Relaxed surfaces of Sn2NF (Pccm)

Miller indices refer to the conventional cell with roughly a = 5.6 Å, b = 4.9 Å, c = 5.5 Å. A slab's termination, or an adsorbate's site, needn't be the most stable one. Unless it was free, the lattice is the bulk crystal's, which may come from another functional.

A (010) slab (6 F, 6 N and 12 Sn atoms), relaxed in r2SCAN+rVV10 with the first 8 atoms held:
24
Lattice="5.5631 0 0 0 5.6274 0 0 0 26.2555" pbc="T T F"
Sn 4.431 0 11.952
Sn 1.133 2.814 11.952
N 0 1.407 13.128
F 2.782 1.407 13.128
N 0 4.221 13.128
F 2.782 4.221 13.128
Sn 1.133 0 14.303
Sn 4.431 2.814 14.303
Sn 4.368 0 7.132
Sn 1.195 2.814 7.132
N 0 1.407 8.256
N 0 4.221 8.256
F 2.782 1.407 8.413
F 2.782 4.221 8.413
Sn 1.086 0 9.487
Sn 4.477 2.814 9.487
Sn 4.477 0 16.769
Sn 1.086 2.814 16.769
F 2.782 1.407 17.842
F 2.782 4.221 17.842
N 0 1.407 17.999
N 0 4.221 17.999
Sn 1.195 0 19.124
Sn 4.368 2.814 19.124

A (110) slab (6 F, 6 N and 12 Sn atoms), relaxed in r2SCAN+rVV10 with the first 10 atoms held:
24
Lattice="5.6274 0 0 0 7.3557 0 0 0 25.1986" pbc="T T F"
F 1.407 6.311 10.78
F 4.221 6.311 10.78
Sn 0 0.972 10.969
Sn 2.814 2.685 12.451
N 1.407 1.059 12.599
N 4.221 1.059 12.599
Sn 2.814 6.789 12.747
Sn 0 1.147 14.229
F 1.407 3.163 14.419
F 4.221 3.163 14.419
Sn 4.978 4.124 7.219
F 3.874 2.255 7.429
N 0.937 4.144 8.707
Sn 2.242 5.925 8.695
N 3.738 4.436 8.975
Sn 2.508 2.689 9.138
Sn 5.234 4.331 10.492
Sn 0.393 5.143 14.706
Sn 3.12 6.785 16.06
N 1.889 5.037 16.223
Sn 3.386 3.549 16.504
N 4.691 5.33 16.492
F 1.753 7.219 17.769
Sn 0.65 5.35 17.98
